Relaxed structures: R-3m RbLuSe2(0001) on I4/mmm Ba2HfS4(001)

10 cells of RbLuSe2(0001) on 6 of Ba2HfS4(001), with [1-540] along [2-10]; the film is strained by +1.6% and −2.2% in the plane and +0.5% along its normal. The learned potential PET-MAD placed the film on the substrate, for up to three pairs of terminations. DFT then relaxed up to 6 Å on each side of the interface, with the rest of the substrate held and the rest of the film rigid, and the same atoms of each slab alone.

The strained slab of R-3m RbLuSe2(0001) alone (30 Lu, 30 Rb and 60 Se atoms), relaxed in r2SCAN+rVV10:
120
Lattice="4.9221 9.8442 0 -9.8442 9.8442 0 0 0 38.4" pbc="T T F"
Rb -5.503 6.686 7.695
Rb 1.39 8.656 7.695
Rb -6.484 10.622 7.695
Rb 0.407 12.594 7.695
Rb -7.468 14.563 7.695
Se -2.238 3.447 9.762
Se 0.675 6.387 9.77
Se -3.223 7.385 9.761
Se -7.201 8.355 9.771
Se 3.668 9.354 9.762
Se -0.31 10.324 9.77
Se -4.207 11.323 9.762
Se -8.185 12.293 9.77
Se -1.294 14.261 9.771
Se -5.191 15.261 9.762
Lu 0.002 4.104 11.294
Lu -3.89 5.101 11.297
Lu 3.001 7.07 11.297
Lu -0.983 8.041 11.294
Lu -4.874 9.039 11.297
Lu -8.858 10.01 11.294
Lu 2.017 11.008 11.297
Lu -1.967 11.979 11.294
Lu -5.859 12.976 11.297
Lu -2.951 15.916 11.295
Se -0.639 1.829 12.827
Se 2.301 4.779 12.809
Se -1.624 5.766 12.827
Se -5.574 6.748 12.81
Se 1.316 8.717 12.809
Se -2.608 9.704 12.827
Se -6.559 10.686 12.81
Se 0.333 12.655 12.81
Se -3.592 13.641 12.828
Se -4.577 17.579 12.828
Rb -2.326 3.507 15.238
Rb 0.627 6.46 15.238
Rb -3.311 7.444 15.238
Rb -7.249 8.429 15.238
Rb 3.58 9.413 15.238
Rb -0.358 10.398 15.238
Rb -4.295 11.382 15.238
Rb -8.233 12.366 15.238
Rb -1.342 14.335 15.238
Rb -5.28 15.32 15.238
Se -0.023 4.156 17.672
Se -3.961 5.14 17.672
Se 2.93 7.109 17.672
Se -1.008 8.094 17.672
Se -4.945 9.078 17.672
Se -8.883 10.062 17.672
Se 1.946 11.047 17.672
Se -1.992 12.031 17.672
Se -5.93 13.016 17.672
Se -2.976 15.969 17.672
Lu -0.686 1.866 19.203
Lu 2.267 4.819 19.203
Lu -1.67 5.804 19.203
Lu -5.608 6.788 19.203
Lu 1.283 8.757 19.203
Lu -2.655 9.741 19.203
Lu -6.593 10.726 19.203
Lu 0.298 12.695 19.203
Lu -3.639 13.679 19.203
Lu -4.624 17.617 19.203
Se -2.333 3.513 20.735
Se 0.62 6.466 20.735
Se -3.317 7.451 20.735
Se -7.255 8.435 20.735
Se 3.574 9.42 20.735
Se -0.364 10.404 20.735
Se -4.302 11.388 20.735
Se -8.239 12.373 20.735
Se -1.349 14.342 20.735
Se -5.286 15.326 20.735
Rb -0.03 4.163 23.168
Rb -3.967 5.147 23.168
Rb 2.924 7.116 23.168
Rb -1.014 8.101 23.168
Rb -4.952 9.085 23.168
Rb -8.889 10.069 23.168
Rb 1.939 11.054 23.168
Rb -1.998 12.038 23.168
Rb -5.936 13.023 23.168
Rb -2.983 15.976 23.168
Se -0.725 1.894 25.533
Se 2.239 4.853 25.541
Se -1.709 5.831 25.533
Se -5.636 6.821 25.541
Se 1.254 8.79 25.541
Se -2.694 9.769 25.533
Se -6.621 10.759 25.541
Se 0.27 12.728 25.541
Se -3.678 13.707 25.533
Se -4.663 17.644 25.533
Lu -2.36 3.552 27.092
Lu 0.555 6.499 27.084
Lu -3.344 7.49 27.092
Lu -7.32 8.467 27.084
Lu 3.546 9.459 27.092
Lu -0.429 10.436 27.084
Lu -4.329 11.428 27.092
Lu -8.304 12.405 27.084
Lu -1.413 14.374 27.084
Lu -5.313 15.365 27.092
Se -0.111 4.216 28.628
Se -4.012 5.21 28.632
Se 2.879 7.179 28.632
Se -1.095 8.153 28.628
Se -4.996 9.148 28.632
Se -8.971 10.122 28.628
Se 1.895 11.117 28.632
Se -2.08 12.091 28.628
Se -5.981 13.086 28.632
Se -3.064 16.029 28.628
Rb 2.149 4.899 30.759
Rb -5.726 6.867 30.759
Rb 1.165 8.836 30.759
Rb -6.711 10.805 30.759
Rb 0.18 12.774 30.759
